Relaxed crystal structures

Pd7B3 (P63mc), relaxed in r2SCAN+rVV10:
{"group": "P6_3mc", "cell": {"a": 7.611, "c": 4.855}, "sites": [["Pd", "2b", "1/3", "2/3", 0], ["Pd", "6c", 0.1235, 0.8765, 0.167], ["Pd", "6c", 0.4543, 0.5457, 0.5228], ["B", "6c", 0.1887, 0.8113, 0.771]]}

Ni8Zn (I4/mmm), relaxed in r2SCAN+rVV10:
{"group": "I4/mmm", "cell": {"a": 7.397, "c": 3.484}, "sites": [["Ni", "8h", 0.3311, 0.3311, 0], ["Ni", "8i", 0.3354, 0, 0], ["Zn", "2a", 0, 0, 0]]}

Ni8Zn (P-31m), relaxed in r2SCAN+rVV10:
{"group": "P-31m", "cell": {"a": 4.272, "c": 6.052}, "sites": [["Zn", "1a", 0, 0, 0], ["Ni", "2c", "1/3", "2/3", 0], ["Ni", "6k", 0.3369, 0, 0.3347]]}

Ni8Zn (Immm), relaxed in r2SCAN+rVV10:
{"group": "Immm", "cell": {"a": 2.471, "b": 7.419, "c": 10.436}, "sites": [["Zn", "2a", 0, 0, 0], ["Ni", "4g", 0, 0.3349, 0], ["Ni", "4i", 0, 0, 0.3335], ["Ni", "8l", 0, 0.3334, 0.3309]]}

Ni8Zn (P-1), relaxed in r2SCAN+rVV10:
{"group": "P-1", "cell": {"a": 4.27, "b": 4.273, "c": 5.523, "alpha": 74.96, "beta": 97.51, "gamma": 99.52}, "sites": [["Zn", "1a", 0, 0, 0], ["Ni", "2i", 0.5566, 0.2278, 0.1118], ["Ni", "2i", 0.113, 0.4443, 0.2277], ["Ni", "2i", 0.6633, 0.6657, 0.3336], ["Ni", "2i", 0.2242, 0.8879, 0.4502]]}

CuAl (C2/m), relaxed in r2SCANh:
{"group": "C2/m", "cell": {"a": 11.993, "b": 4.057, "c": 6.839, "beta": 124.77}, "sites": [["Cu", "2a", 0, 0, 0], ["Cu", "4i", 0.1087, 0, 0.4457], ["Cu", "4i", 0.2584, 0, 0.2767], ["Al", "2d", 0, 0.5, 0.5], ["Al", "4i", 0.1558, 0, 0.8513], ["Al", "4i", 0.3773, 0, 0.7599]]}
